Relaxed crystal structures

ScVO2(SeO3)2 (P21/c), relaxed in r2SCAN+rVV10:
{"group": "P2_1/c", "cell": {"a": 8.897, "b": 5.089, "c": 14.877, "beta": 110.53}, "sites": [["Sc", "4e", 0.1891, 0.2015, 0.1105], ["V", "4e", 0.3726, 0.6515, 0.0169], ["Se", "4e", 0.0643, 0.1967, 0.3685], ["Se", "4e", 0.3928, 0.7121, 0.8028], ["O", "4e", -0.0044, 0.5171, 0.5983], ["O", "4e", 0.1082, 0.5201, 0.1695], ["O", "4e", 0.1566, 0.0699, 0.4836], ["O", "4e", 0.2958, 0.738, 0.8839], ["O", "4e", 0.3029, 0.604, 0.5636], ["O", "4e", 0.3146, 0.0687, 0.2483], ["O", "4e", 0.4162, 0.0945, 0.6278], ["O", "4e", 0.4358, 0.2114, 0.4588]]}

V2O5 (Cmm2), relaxed in r2SCAN+rVV10:
{"group": "Cmm2", "cell": {"a": 11.817, "b": 3.545, "c": 4.061}, "sites": [["V", "4d", 0.1456, 0, 0.1], ["O", "4d", 0.1453, 0, 0.49], ["O", "4d", 0.3174, 0, 0.0116], ["O", "2a", 0, 0, -0.0021]]}

V2O5 (Pmna), relaxed in r2SCAN+rVV10:
{"group": "Pmna", "cell": {"a": 3.552, "b": 4.078, "c": 11.758}, "sites": [["V", "4h", 0, 0.1024, 0.1459], ["O", "4h", 0, 0.4909, 0.1455], ["O", "4h", 0, 0.014, 0.3173], ["O", "2a", 0, 0, 0]]}
